Computed properties of BaIn2Po4 (I422)

BaIn2Po4 was derived from BaAl2Po4 (I422; itself a constructed crystal) by replacing Al by In.

r2SCAN: meta-GGA DFT (VASP), gave the structure
HSE06: hybrid DFT (VASP), at the r2SCAN geometry
PBEsol: plane-wave DFT (VASP), relaxed for itself
PET-MAD-S 1.6: machine-learned potential, relaxed for itself

Computing times, on virtual CPUs of a shared Intel Xeon server
Method | k-points | One run
r2SCAN (VASP) | 5×5×5 | 4.2 min on 4 CPUs
PBEsol (VASP) | 5×5×5 | 1.9 min on 2 CPUs
HSE06 (VASP) | 3×3×3 | 5.2 min on 16 CPUs
PET-MAD-S 1.6 | n/a | under 1 s on 1 CPU
One run is the wall time to compute the 7-atom cell from scratch, at fixed geometry with those k-points, plus any analysis of its bands, orbitals and charges, which differs between methods.

Spin-orbit coupling splits the 6p bands of Po by 2 eV or more, so the gaps, masses and densities of states of a method without it are rough.

{"space_group": "I422 (No. 97)", "abc_angstrom": [8.868, 8.868, 7.294], "angles": [90, 90, 90], "sites": [["In", "4c", 0, 0.5, 0], ["Ba", "2a", 0, 0, 0], ["Po", "8j", 0.3183, 0.1817, 0.25]]}

Ba has 8 Po at 3.73 Å; In has 4 Po at 2.92 Å.

Property | r2SCAN | HSE06 | PBEsol | PET-MAD-S 1.6
Band gap (eV) | 0.63 | 0.89 | 0.00 | n/a
Formation energy (eV/atom) | −0.780 | n/a | −0.559 | −0.761
Volume per atom (Å³) | 40.97 | n/a | 38.23 | 40.42
Bulk modulus (GPa) | 21 | n/a | 23 | 21
Harmonic-mean electron mass (m_e) | 0.206 | n/a | n/a | n/a
Harmonic-mean hole mass (m_e) | 0.22 | n/a | n/a | n/a
Shear modulus (GPa) | 12 | n/a | 13 | 11
Debye temperature from elasticity (K) | 127 | n/a | 131 | 119

In r2SCAN the gap is indirect; the valence edge is mainly Po p; the conduction edge is mainly In s and Po p.

At 0 K, PBEsol finds no imaginary vibration at the zone centre.